Relaxed structures from a DFT study of Zn on Mo's site in free-standing monolayer 2H-MoSe2

They can include metastable forms and reference structures, such as a clean host or a free molecule. Learned potentials proposed many of the starting structures, and made any amorphous part.

A slab (Mo35Se72Zn, charge -2), relaxed in HSE06:
108
Lattice="19.6876 0 0 -9.8438 17.05 0 0 0 19" pbc="T T F"
Se 0.001 1.999 7.847
Se -1.644 4.797 7.833
Se 1.654 4.784 7.839
Se -3.28 7.594 7.848
Se 0.002 7.599 7.849
Se 3.281 7.593 7.845
Se -4.909 10.413 7.848
Se -1.637 10.422 7.846
Se 1.633 10.42 7.846
Se 4.905 10.408 7.846
Se -6.514 13.229 7.834
Se 3.253 13.245 7.848
Se 6.503 13.219 7.829
Se -3.263 13.253 7.849
Se -0.003 13.254 7.846
Se 8.078 16.032 7.836
Se -8.115 16.054 7.85
Se -4.875 16.091 7.84
Se -1.627 16.095 7.845
Se 1.622 16.094 7.846
Se 4.854 16.072 7.828
Se 3.286 1.896 7.859
Se 6.57 1.892 7.854
Se 9.848 1.894 7.852
Se 13.131 1.891 7.853
Se 16.442 1.878 7.881
Se 4.924 4.744 7.854
Se 8.206 4.738 7.853
Se 11.489 4.736 7.854
Se 14.772 4.735 7.853
Se 6.564 7.582 7.852
Se 9.846 7.582 7.854
Se 13.127 7.579 7.852
Se 8.202 10.426 7.853
Se 11.486 10.426 7.853
Se 9.848 13.299 7.88
Mo 4.934 2.848 9.501
Mo 8.212 2.843 9.5
Mo 11.489 2.839 9.5
Mo 14.769 2.841 9.5
Mo 1.688 2.928 9.5
Mo -1.628 2.955 9.5
Mo -3.282 5.713 9.5
Mo -0.001 5.719 9.5
Mo 3.286 5.72 9.5
Mo 6.567 5.69 9.501
Mo 9.847 5.686 9.5
Mo 13.13 5.685 9.5
Mo -4.918 8.528 9.5
Mo -1.639 8.54 9.5
Mo 1.642 8.538 9.5
Mo 4.917 8.527 9.5
Mo 8.203 8.53 9.5
Mo 11.489 8.528 9.5
Mo 6.534 11.345 9.5
Mo -6.538 11.352 9.5
Mo -3.268 11.361 9.5
Mo -0.002 11.366 9.5
Mo 3.266 11.357 9.5
Mo 9.845 11.37 9.5
Mo 8.095 14.13 9.5
Mo -8.103 14.165 9.501
Mo -4.892 14.19 9.5
Mo -1.629 14.203 9.5
Mo 1.624 14.2 9.5
Mo 4.88 14.185 9.5
Mo -6.466 17.047 9.501
Mo -3.247 17.035 9.5
Mo -0.001 17.044 9.5
Mo 3.248 17.036 9.5
Mo 6.44 16.992 9.5
Zn 9.813 17.04 9.499
Se 3.285 1.896 11.142
Se 6.57 1.892 11.147
Se 9.848 1.894 11.148
Se 13.131 1.89 11.148
Se 16.442 1.878 11.119
Se 4.924 4.744 11.147
Se 8.206 4.738 11.148
Se 11.489 4.736 11.147
Se 14.773 4.735 11.148
Se 6.564 7.582 11.149
Se 9.846 7.582 11.147
Se 13.128 7.579 11.149
Se 8.202 10.426 11.148
Se 11.486 10.426 11.148
Se 9.848 13.299 11.121
Se 0.001 1.997 11.152
Se -1.644 4.797 11.168
Se 1.654 4.783 11.161
Se -3.28 7.593 11.153
Se 0.002 7.599 11.152
Se 3.281 7.594 11.156
Se -4.908 10.413 11.153
Se -1.637 10.422 11.155
Se 1.633 10.42 11.155
Se 4.905 10.409 11.154
Se -6.514 13.229 11.167
Se 3.253 13.245 11.153
Se 6.503 13.219 11.171
Se -3.262 13.253 11.152
Se -0.003 13.254 11.155
Se 8.079 16.033 11.162
Se -8.115 16.054 11.151
Se -4.875 16.091 11.161
Se -1.627 16.095 11.156
Se 1.623 16.094 11.154
Se 4.854 16.072 11.172

A slab (Mo35Se72Zn, net moment 4 μB), relaxed in HSE06:
108
Lattice="19.6876 0 0 -9.8438 17.05 0 0 0 19" pbc="T T F"
Se 6.575 1.9 7.849
Se 9.843 1.9 7.848
Se 13.112 1.9 7.849
Se -1.644 4.784 7.817
Se 1.643 4.783 7.818
Se -3.285 7.587 7.847
Se 3.285 7.586 7.848
Se 6.566 7.584 7.848
Se 13.121 7.585 7.848
Se -4.911 10.412 7.846
Se -1.636 10.417 7.845
Se 1.637 10.417 7.846
Se 4.912 10.412 7.847
Se -6.518 13.232 7.837
Se -3.26 13.249 7.848
Se 3.261 13.249 7.848
Se 6.519 13.234 7.836
Se 0 13.254 7.845
Se -8.071 16.063 7.832
Se -4.852 16.083 7.831
Se -1.623 16.099 7.845
Se 1.623 16.099 7.846
Se 4.853 16.083 7.83
Se 8.075 16.068 7.835
Se -0.002 1.926 7.935
Se 3.292 1.888 7.868
Se 16.394 1.891 7.867
Se 4.927 4.746 7.851
Se 8.205 4.744 7.85
Se 11.481 4.744 7.85
Se 14.759 4.747 7.851
Se 0 7.59 7.852
Se 9.843 7.586 7.85
Se 8.203 10.426 7.85
Se 11.485 10.426 7.85
Se 9.845 13.288 7.871
Mo 9.844 0.003 9.5
Mo 8.209 2.848 9.5
Mo 11.478 2.848 9.5
Mo 4.94 2.853 9.501
Mo 14.746 2.854 9.5
Mo -1.687 2.958 9.5
Mo 1.684 2.956 9.5
Mo -3.28 5.698 9.5
Mo -0.001 5.693 9.5
Mo 3.28 5.698 9.5
Mo 6.565 5.694 9.5
Mo 9.843 5.692 9.5
Mo 13.122 5.694 9.5
Mo -4.922 8.525 9.5
Mo -1.644 8.531 9.5
Mo 1.644 8.531 9.5
Mo 4.922 8.526 9.5
Mo 8.203 8.532 9.5
Mo 11.485 8.532 9.5
Mo -6.543 11.354 9.5
Mo -3.27 11.358 9.5
Mo 0 11.363 9.5
Mo 3.271 11.358 9.5
Mo 6.544 11.355 9.5
Mo 9.844 11.373 9.501
Mo -8.122 14.158 9.501
Mo -4.89 14.196 9.501
Mo -1.628 14.203 9.5
Mo 1.629 14.204 9.5
Mo 4.891 14.197 9.5
Mo 8.124 14.16 9.501
Zn 9.851 16.843 9.503
Mo -6.44 17.02 9.501
Mo -3.248 17.046 9.5
Mo 3.249 17.047 9.5
Mo 6.439 17.022 9.5
Se -0.003 1.925 11.066
Se 3.292 1.889 11.134
Se 16.394 1.891 11.133
Se 4.927 4.746 11.149
Se 8.205 4.744 11.15
Se 11.481 4.744 11.149
Se 14.759 4.747 11.149
Se 0 7.59 11.148
Se 9.844 13.288 11.132
Se 6.575 1.9 11.151
Se 9.843 1.9 11.152
Se 13.112 1.9 11.151
Se -1.644 4.785 11.183
Se 1.643 4.784 11.183
Se -3.285 7.587 11.152
Se 3.284 7.587 11.152
Se 6.566 7.584 11.152
Se 9.843 7.586 11.15
Se 13.121 7.585 11.152
Se -4.911 10.411 11.154
Se -1.636 10.417 11.154
Se 1.637 10.417 11.154
Se 4.912 10.412 11.154
Se 8.202 10.426 11.151
Se 11.485 10.426 11.15
Se -6.517 13.231 11.165
Se -3.259 13.248 11.152
Se 3.26 13.249 11.152
Se 6.518 13.233 11.165
Se 0 13.254 11.154
Se -8.069 16.062 11.172
Se -4.851 16.083 11.17
Se -1.623 16.098 11.155
Se 1.623 16.099 11.154
Se 4.852 16.083 11.17
Se 8.073 16.068 11.167

A slab (Mo35Se72Zn, net moment 2 μB), relaxed in HSE06:
108
Lattice="19.6876 0 0 -9.8438 17.05 0 0 0 19" pbc="T T F"
Se 6.574 1.898 7.85
Se 9.853 1.896 7.848
Se 13.142 1.892 7.848
Se 0.023 2.045 7.836
Se 4.933 4.746 7.849
Se 8.213 4.736 7.849
Se 14.777 4.725 7.848
Se -1.641 4.806 7.833
Se 1.665 4.81 7.832
Se -3.283 7.593 7.848
Se 0.002 7.609 7.846
Se 3.288 7.599 7.843
Se 6.569 7.576 7.849
Se 9.851 7.572 7.849
Se 13.13 7.572 7.848
Se -4.918 10.417 7.847
Se -1.643 10.428 7.845
Se 1.633 10.426 7.846
Se 4.908 10.405 7.843
Se 8.202 10.407 7.849
Se 11.488 10.411 7.85
Se -6.541 13.241 7.841
Se 3.257 13.246 7.846
Se 6.512 13.206 7.832
Se -0.007 13.261 7.845
Se 8.086 16.01 7.836
Se -8.153 16.075 7.843
Se -4.892 16.097 7.841
Se -1.634 16.103 7.847
Se 1.628 16.1 7.848
Se 4.862 16.071 7.833
Se 3.286 1.899 7.864
Se 16.463 1.863 7.879
Se 11.495 4.732 7.851
Se -3.277 13.26 7.85
Se 9.843 13.257 7.864
Mo 6.58 -0.001 9.5
Mo 9.843 0.003 9.5
Zn 19.645 0.026 9.511
Mo 8.216 2.843 9.5
Mo 11.498 2.835 9.499
Mo 14.784 2.833 9.499
Mo 4.938 2.853 9.501
Mo -1.6 2.958 9.499
Mo 1.688 2.96 9.501
Mo -3.282 5.702 9.499
Mo 0.006 5.726 9.5
Mo 3.299 5.721 9.5
Mo 6.573 5.686 9.5
Mo 9.854 5.679 9.5
Mo 13.139 5.678 9.499
Mo -4.923 8.527 9.5
Mo -1.641 8.542 9.5
Mo 1.644 8.541 9.5
Mo 4.924 8.526 9.5
Mo 8.208 8.518 9.5
Mo 11.492 8.516 9.5
Mo 6.54 11.335 9.5
Mo 9.844 11.35 9.501
Mo -6.552 11.355 9.5
Mo -3.28 11.366 9.5
Mo -0.005 11.371 9.5
Mo 3.271 11.359 9.5
Mo 8.126 14.111 9.501
Mo -8.158 14.158 9.503
Mo -4.914 14.205 9.501
Mo -1.638 14.21 9.5
Mo 1.627 14.203 9.499
Mo 4.89 14.185 9.5
Mo -6.495 17.038 9.503
Mo 3.267 17.044 9.499
Mo 6.483 16.959 9.499
Se 3.286 1.901 11.139
Se 16.463 1.863 11.119
Se 11.495 4.732 11.148
Se 9.842 13.256 11.139
Se 6.574 1.899 11.151
Se 9.854 1.896 11.151
Se 13.142 1.892 11.15
Se 0.023 2.047 11.167
Se 4.933 4.747 11.151
Se 8.213 4.736 11.15
Se 14.777 4.725 11.15
Se -1.641 4.806 11.165
Se 1.665 4.811 11.168
Se -3.283 7.593 11.151
Se 0.002 7.609 11.153
Se 3.288 7.6 11.156
Se 6.569 7.576 11.151
Se 9.851 7.572 11.15
Se 13.13 7.571 11.151
Se -4.917 10.416 11.153
Se -1.643 10.428 11.154
Se 1.633 10.426 11.154
Se 4.908 10.405 11.156
Se 8.201 10.407 11.151
Se 11.488 10.41 11.151
Se -6.54 13.239 11.162
Se 3.257 13.246 11.153
Se 6.511 13.206 11.168
Se -3.276 13.26 11.15
Se -0.007 13.261 11.154
Se 8.084 16.009 11.167
Se -8.146 16.072 11.167
Se -4.89 16.097 11.162
Se -1.634 16.103 11.153
Se 1.628 16.1 11.151
Se 4.863 16.071 11.165

A slab (Mo35Se72Zn, charge +1, net moment 1 μB), relaxed in rev-vdW-DF2:
108
Lattice="19.8217 0 0 -9.9108 17.1661 0 0 0 19" pbc="T T F"
Se 9.901 1.915 7.716
Se 13.212 1.917 7.697
Se 16.565 1.917 7.718
Se 8.255 4.766 7.727
Se 11.561 4.772 7.709
Se 14.871 4.771 7.71
Se -3.303 7.632 7.718
Se 0.004 7.621 7.739
Se 3.302 7.617 7.729
Se 6.608 7.617 7.716
Se 9.913 7.626 7.709
Se 13.214 7.629 7.706
Se -4.953 10.49 7.718
Se -1.657 10.487 7.717
Se 1.639 10.477 7.711
Se 4.939 10.464 7.697
Se 8.265 10.483 7.696
Se 11.568 10.493 7.709
Se -0.018 13.347 7.71
Se 3.268 13.331 7.687
Se 6.544 13.284 7.657
Se -3.309 13.359 7.738
Se 9.941 13.386 7.716
Se 8.098 16.12 7.655
Se -1.664 16.218 7.729
Se 1.621 16.211 7.697
Se 4.866 16.192 7.657
Se 6.594 1.915 7.763
Se 1.662 4.748 7.793
Se -1.637 4.791 7.754
Se 4.955 4.754 7.763
Se -6.579 13.35 7.751
Se -4.969 16.232 7.792
Se 3.284 1.897 7.861
Se 0.007 1.827 7.989
Se -8.32 16.255 7.982
Mo 4.924 14.287 9.347
Mo 8.175 14.252 9.315
Mo 6.519 17.12 9.315
Mo 6.633 0.003 9.432
Mo 9.91 0.005 9.389
Mo 13.187 0.002 9.364
Mo 8.27 2.867 9.41
Mo 11.566 2.862 9.38
Mo 14.87 2.856 9.374
Mo 0.004 5.74 9.444
Mo 3.319 5.744 9.433
Mo 6.617 5.729 9.41
Mo 9.915 5.724 9.388
Mo 13.216 5.723 9.383
Mo 16.506 5.731 9.399
Mo -1.654 8.588 9.398
Mo 1.654 8.587 9.402
Mo 4.959 8.58 9.389
Mo 8.261 8.585 9.38
Mo 11.564 8.584 9.383
Mo 14.86 8.579 9.388
Mo -3.301 11.44 9.397
Mo -0.004 11.442 9.388
Mo 3.294 11.436 9.373
Mo 6.595 11.42 9.364
Mo 9.908 11.449 9.373
Mo 13.217 11.429 9.399
Mo -4.938 14.3 9.443
Mo -1.647 14.306 9.401
Mo 1.64 14.301 9.373
Mo -1.658 2.939 9.46
Mo 4.974 2.872 9.471
Mo -8.194 14.261 9.455
Mo 3.392 0.005 9.557
Mo 1.7 2.936 9.559
Zn 0.216 0.132 10.088
Se 13.216 1.905 11.048
Se 16.515 1.863 11.043
Se 8.258 10.494 11.048
Se 3.292 13.345 11.041
Se 6.566 13.324 11.029
Se 9.872 13.372 11.04
Se 8.151 16.15 11.012
Se 4.911 16.191 11.029
Se 6.652 1.914 11.112
Se 9.93 1.91 11.068
Se -1.684 4.84 11.116
Se 4.984 4.804 11.113
Se 8.278 4.779 11.077
Se 11.567 4.769 11.056
Se 14.854 4.757 11.061
Se -3.316 7.641 11.068
Se 6.619 7.645 11.068
Se 9.913 7.633 11.056
Se 13.209 7.626 11.06
Se -0.003 7.666 11.089
Se 3.316 7.663 11.085
Se -4.951 10.474 11.068
Se -1.649 10.492 11.07
Se 1.652 10.5 11.063
Se 4.95 10.491 11.052
Se 11.546 10.486 11.061
Se -6.563 13.29 11.114
Se -3.274 13.332 11.088
Se 0.008 13.347 11.063
Se -1.617 16.207 11.085
Se 1.648 16.208 11.052
Se 3.359 1.939 11.203
Se 1.683 4.876 11.158
Se -4.848 16.186 11.157
Se -0.009 2.209 11.345
Se -8.008 16.057 11.338

A slab (Mo80Se162Zn, charge +1, net moment 1 μB), relaxed in r2SCAN+rVV10:
243
Lattice="29.733 0 0 -14.8665 25.7495 0 0 0 19" pbc="T T F"
Se 13.211 1.911 7.727
Se 16.513 1.91 7.714
Se 19.816 1.911 7.71
Se 23.128 1.917 7.714
Se 11.561 4.77 7.734
Se 14.864 4.77 7.716
Se 18.168 4.771 7.709
Se 21.476 4.772 7.716
Se 24.788 4.769 7.733
Se -3.299 7.634 7.744
Se 9.911 7.627 7.734
Se 13.214 7.629 7.717
Se 16.518 7.63 7.708
Se 19.823 7.631 7.709
Se 23.129 7.628 7.72
Se -4.954 10.491 7.721
Se -1.648 10.488 7.736
Se 1.655 10.487 7.743
Se 4.958 10.488 7.737
Se 8.26 10.486 7.727
Se 11.563 10.487 7.715
Se 14.867 10.489 7.707
Se 18.171 10.49 7.706
Se 21.475 10.49 7.711
Se -3.303 13.35 7.721
Se 0 13.347 7.726
Se 3.302 13.346 7.725
Se 6.605 13.345 7.719
Se 9.91 13.346 7.713
Se 13.216 13.348 7.707
Se -6.606 13.352 7.714
Se 16.52 13.351 7.707
Se 19.823 13.352 7.71
Se -8.257 16.213 7.72
Se -4.956 16.214 7.721
Se -1.655 16.211 7.719
Se 1.647 16.208 7.717
Se 4.948 16.204 7.713
Se 8.251 16.199 7.709
Se 11.563 16.205 7.707
Se 14.871 16.212 7.712
Se 18.171 16.215 7.717
Se 9.891 19.045 7.704
Se -9.904 19.075 7.741
Se -6.607 19.078 7.734
Se -3.307 19.075 7.725
Se -0.007 19.072 7.717
Se 3.293 19.068 7.711
Se 6.591 19.06 7.706
Se 13.223 19.07 7.711
Se 16.525 19.082 7.729
Se -4.957 21.94 7.742
Se -1.657 21.936 7.724
Se 1.641 21.933 7.714
Se 4.935 21.928 7.707
Se 8.217 21.911 7.698
Se 11.493 21.864 7.678
Se 14.896 21.978 7.745
Se 13.033 24.693 7.667
Se -3.305 24.799 7.737
Se -0.007 24.797 7.719
Se 3.288 24.796 7.71
Se 6.573 24.794 7.706
Se 9.814 24.772 7.68
Se 6.599 1.916 7.801
Se 9.907 1.913 7.753
Se 26.483 1.913 7.752
Se -1.633 4.799 7.786
Se 1.667 4.76 7.83
Se 4.959 4.758 7.802
Se 8.258 4.768 7.763
Se 0.011 7.629 7.773
Se 3.311 7.628 7.768
Se 6.61 7.623 7.754
Se -11.524 21.933 7.78
Se -8.253 21.945 7.77
Se -9.909 24.814 7.826
Se -6.604 24.804 7.766
Se 3.286 1.899 7.898
Se 0.006 1.842 8.015
Se -13.26 24.828 8.002
Mo 13.116 22.832 9.322
Mo 11.464 25.692 9.325
Mo 9.928 0.003 9.41
Mo 13.22 0.003 9.386
Mo 16.513 0.002 9.373
Mo 19.803 0.003 9.368
Mo 23.089 0 9.365
Mo 8.275 2.868 9.43
Mo 11.572 2.866 9.396
Mo 14.869 2.865 9.376
Mo 18.168 2.865 9.368
Mo 21.469 2.861 9.37
Mo 24.779 2.857 9.383
Mo 6.621 5.732 9.431
Mo 9.921 5.728 9.402
Mo 13.22 5.726 9.38
Mo 16.52 5.725 9.368
Mo 19.819 5.725 9.368
Mo 23.125 5.722 9.381
Mo 26.417 5.735 9.413
Mo -1.654 8.595 9.408
Mo 1.66 8.597 9.42
Mo 4.967 8.596 9.41
Mo 8.268 8.589 9.396
Mo 11.569 8.586 9.379
Mo 14.87 8.585 9.368
Mo 18.17 8.584 9.364
Mo 21.472 8.583 9.37
Mo 24.769 8.589 9.385
Mo -6.61 11.445 9.372
Mo -3.306 11.447 9.383
Mo 0 11.449 9.393
Mo 3.308 11.45 9.393
Mo 6.612 11.447 9.385
Mo 9.916 11.445 9.375
Mo 13.218 11.444 9.367
Mo 16.519 11.444 9.363
Mo 19.82 11.443 9.365
Mo -8.259 14.302 9.372
Mo -4.957 14.304 9.375
Mo -1.653 14.306 9.379
Mo 1.651 14.306 9.38
Mo 4.955 14.304 9.377
Mo 8.259 14.3 9.371
Mo 11.565 14.302 9.366
Mo 14.867 14.302 9.365
Mo 18.169 14.304 9.368
Mo 9.904 17.149 9.366
Mo -6.607 17.163 9.382
Mo -3.304 17.165 9.379
Mo -0.002 17.165 9.375
Mo 3.299 17.163 9.372
Mo 6.601 17.158 9.368
Mo 13.212 17.163 9.367
Mo 16.518 17.166 9.377
Mo 19.823 17.156 9.383
Mo -8.25 20.02 9.405
Mo -4.952 20.025 9.392
Mo -1.652 20.027 9.38
Mo 1.647 20.025 9.372
Mo 4.945 20.022 9.366
Mo 8.241 20.011 9.362
Mo 11.544 19.996 9.362
Mo 14.864 20.031 9.378
Mo 18.175 20.01 9.409
Mo -6.591 22.889 9.418
Mo -3.297 22.889 9.393
Mo -0.002 22.889 9.377
Mo 3.293 22.887 9.369
Mo 6.584 22.881 9.363
Mo 9.868 22.864 9.351
Mo 6.643 0.003 9.454
Mo 4.976 2.873 9.493
Mo -1.649 2.952 9.477
Mo 0.005 5.749 9.463
Mo 3.324 5.752 9.456
Mo -13.134 22.846 9.466
Mo -9.886 22.88 9.459
Mo 3.399 -0.002 9.571
Mo 1.698 2.945 9.576
Zn 0.187 0.116 10.064
Se 13.23 1.911 11.044
Se 16.521 1.911 11.03
Se 19.814 1.91 11.027
Se 23.114 1.906 11.031
Se 26.427 1.86 11.034
Se 14.875 4.774 11.033
Se 18.169 4.772 11.026
Se 21.464 4.769 11.029
Se 13.225 7.636 11.034
Se 16.521 7.633 11.025
Se 19.817 7.631 11.025
Se 23.114 7.632 11.036
Se -4.965 10.499 11.038
Se 8.271 10.502 11.043
Se 11.572 10.496 11.032
Se 14.871 10.492 11.024
Se 18.169 10.49 11.022
Se 21.468 10.491 11.026
Se -6.611 13.35 11.031
Se 13.217 13.35 11.024
Se 16.517 13.347 11.023
Se 19.819 13.347 11.025
Se -3.308 13.356 11.037
Se -0.002 13.362 11.042
Se 3.305 13.362 11.042
Se 6.611 13.357 11.036
Se 9.916 13.353 11.028
Se -8.257 16.2 11.037
Se -4.954 16.207 11.036
Se -1.652 16.213 11.035
Se 1.65 16.215 11.033
Se 4.952 16.212 11.03
Se 8.254 16.205 11.027
Se 11.562 16.206 11.024
Se 14.862 16.204 11.026
Se 18.166 16.202 11.034
Se -3.296 19.067 11.041
Se 0.001 19.071 11.033
Se 3.298 19.071 11.028
Se 6.595 19.064 11.025
Se 9.893 19.052 11.022
Se 13.209 19.065 11.027
Se 16.5 19.062 11.048
Se -1.642 21.931 11.041
Se 1.649 21.932 11.031
Se 4.941 21.928 11.025
Se 8.229 21.917 11.018
Se 11.509 21.895 11.015
Se 14.826 21.958 11.027
Se 13.098 24.728 11.007
Se 0.006 24.796 11.037
Se 3.294 24.794 11.029
Se 6.579 24.79 11.024
Se 9.849 24.767 11.017
Se 6.657 1.915 11.117
Se 9.941 1.912 11.069
Se -1.686 4.849 11.118
Se 4.988 4.807 11.118
Se 8.287 4.784 11.078
Se 11.582 4.777 11.05
Se 24.757 4.759 11.052
Se 9.928 7.642 11.05
Se -3.324 7.654 11.058
Se -0.003 7.679 11.088
Se 3.323 7.677 11.088
Se 6.627 7.654 11.07
Se -1.659 10.51 11.053
Se 1.655 10.516 11.06
Se 4.966 10.512 11.055
Se -9.9 19.044 11.055
Se -6.595 19.058 11.051
Se -11.513 21.867 11.112
Se -8.219 21.907 11.085
Se -4.933 21.925 11.059
Se -6.558 24.789 11.087
Se -3.281 24.794 11.055
Se 3.356 1.936 11.202
Se 1.684 4.883 11.161
Se -9.797 24.766 11.157
Se -0.007 2.188 11.333
Se -12.98 24.652 11.323

A slab (Mo35Se72Zn, net moment 2 μB), relaxed in rev-vdW-DF2:
108
Lattice="19.8217 0 0 -9.9108 17.1661 0 0 0 19" pbc="T T F"
Se -8.048 16.088 7.679
Se 0.008 2.105 7.85
Se 3.319 1.943 7.867
Se 6.634 1.914 7.909
Se 9.93 1.908 7.94
Se -1.663 4.822 7.94
Se 4.969 4.791 7.916
Se 8.273 4.769 7.932
Se 11.577 4.76 7.949
Se 1.668 4.858 7.9
Se -3.305 7.638 7.945
Se 6.61 7.629 7.93
Se 9.917 7.617 7.933
Se 13.223 7.613 7.94
Se -0.002 7.657 7.939
Se 3.307 7.654 7.929
Se -4.943 10.473 7.924
Se -1.648 10.492 7.935
Se 1.645 10.496 7.937
Se 4.937 10.478 7.931
Se 8.247 10.47 7.921
Se 11.568 10.465 7.913
Se -6.559 13.291 7.863
Se -3.279 13.337 7.913
Se 0.002 13.348 7.936
Se 3.282 13.341 7.944
Se 6.543 13.298 7.911
Se 9.884 13.322 7.878
Se 8.112 16.117 7.881
Se -4.878 16.198 7.861
Se -1.63 16.21 7.923
Se 1.646 16.209 7.947
Se 4.91 16.194 7.949
Se 13.237 1.907 7.961
Se 16.57 1.873 8.012
Se 14.876 4.748 7.96
Zn -9.808 17.135 9.086
Mo -8.224 14.25 9.488
Mo -6.544 17.161 9.482
Mo 6.622 0 9.58
Mo 9.908 0.001 9.613
Mo 4.97 2.867 9.567
Mo 8.269 2.86 9.601
Mo 11.573 2.855 9.624
Mo 14.883 2.851 9.647
Mo -1.624 2.967 9.648
Mo 1.703 2.964 9.552
Mo -3.309 5.744 9.627
Mo 6.615 5.724 9.6
Mo 9.918 5.717 9.611
Mo 13.224 5.716 9.624
Mo 0.005 5.756 9.61
Mo 3.317 5.752 9.598
Mo -4.957 8.585 9.613
Mo -1.654 8.597 9.617
Mo 1.655 8.596 9.612
Mo 4.958 8.582 9.609
Mo 8.261 8.575 9.602
Mo 11.568 8.574 9.602
Mo -6.6 11.431 9.583
Mo -3.303 11.443 9.6
Mo -0.004 11.447 9.614
Mo 3.294 11.435 9.615
Mo 6.588 11.417 9.603
Mo 9.912 11.427 9.574
Mo 8.197 14.21 9.572
Mo -4.949 14.301 9.554
Mo -1.651 14.305 9.6
Mo 1.639 14.3 9.62
Mo 4.929 14.283 9.619
Mo 3.282 17.16 9.631
Mo 6.533 17.088 9.662
Se -8.368 16.273 11.044
Se 3.297 1.885 11.198
Se 0.026 1.995 11.21
Se -6.619 13.367 11.224
Se 9.93 13.365 11.21
Se 8.184 16.137 11.239
Se -4.977 16.217 11.221
Se 6.601 1.907 11.257
Se 9.907 1.908 11.287
Se 13.218 1.902 11.307
Se 16.568 1.883 11.303
Se -1.651 4.845 11.313
Se 1.676 4.803 11.277
Se 4.962 4.759 11.261
Se 8.261 4.765 11.277
Se 11.565 4.767 11.293
Se 14.874 4.768 11.306
Se 3.31 7.639 11.285
Se 6.614 7.624 11.278
Se 9.915 7.628 11.279
Se 13.213 7.631 11.288
Se -3.309 7.652 11.296
Se 0.005 7.653 11.289
Se -4.962 10.501 11.276
Se -1.66 10.503 11.287
Se 1.644 10.493 11.291
Se 4.949 10.477 11.287
Se 8.269 10.487 11.266
Se 11.562 10.494 11.26
Se 3.283 13.334 11.293
Se 6.585 13.308 11.288
Se -3.32 13.361 11.259
Se -0.016 13.352 11.288
Se -1.665 16.213 11.275
Se 1.628 16.206 11.297
Se 4.886 16.174 11.321
